Relaxed crystal structures

AgIn3Sb2Te2 (P-4m2), relaxed in HSE06:
{"group": "P-4m2", "cell": {"a": 4.599, "c": 13.113}, "sites": [["Ag", "1a", 0, 0, 0], ["In", "1d", 0, 0, 0.5], ["In", "2f", 0.5, 0.5, 0.2497], ["Sb", "2g", 0, 0.5, 0.3746], ["Te", "2g", 0, 0.5, 0.8773]]}

In4AsP3 (I-42m), relaxed in HSE06:
{"group": "I-42m", "cell": {"a": 5.953, "c": 11.904}, "sites": [["As", "2a", 0, 0, 0], ["P", "2b", 0, 0, 0.5], ["P", "4d", 0, 0.5, 0.25], ["In", "8i", 0.2554, 0.2554, 0.127]]}
